Relaxed structures: MoTeS on MoSeTe

In the stack, the two sheets are strained by up to about 3% to share a cell.

The stack (Mo14S7Se7Te14), relaxed in r2SCAN+rVV10:
42
Lattice="8.966 0 0 -4.483 7.7648 0 0 0 24.4096" pbc="T T F"
Se 3.843 0.739 6.987
Se 0.64 1.849 6.987
Se 6.404 2.958 6.987
Se 3.202 4.067 6.987
Se 0 5.177 6.987
Se -3.202 6.286 6.987
Se 2.561 7.395 6.987
Mo -0.001 0 8.604
Mo 5.764 1.109 8.606
Mo 2.561 2.219 8.605
Mo -0.641 3.329 8.605
Mo 5.124 4.436 8.605
Mo 1.921 5.545 8.605
Mo -1.279 6.656 8.604
Te 3.841 0.742 10.475
Te 0.636 1.85 10.471
Te 6.406 2.958 10.476
Te 3.204 4.065 10.474
Te 0.001 5.177 10.476
Te -3.199 6.288 10.465
Te 2.56 7.39 10.471
S 7.354 0.546 14.064
S 1.596 1.649 14.064
S 4.792 2.758 14.06
S -0.971 3.865 14.059
S 2.229 4.98 14.059
S 5.432 6.083 14.071
S -0.33 7.193 14.06
Mo 0.31 0.17 15.52
Mo 3.513 1.278 15.522
Mo 6.714 2.39 15.522
Mo 0.95 3.498 15.519
Mo 4.151 4.607 15.521
Mo -1.611 5.716 15.52
Mo 1.591 6.826 15.52
Te 7.355 0.539 17.397
Te 1.59 1.649 17.397
Te 4.793 2.758 17.397
Te -0.971 3.868 17.397
Te 2.231 4.977 17.397
Te 5.433 6.086 17.398
Te -0.33 7.195 17.397
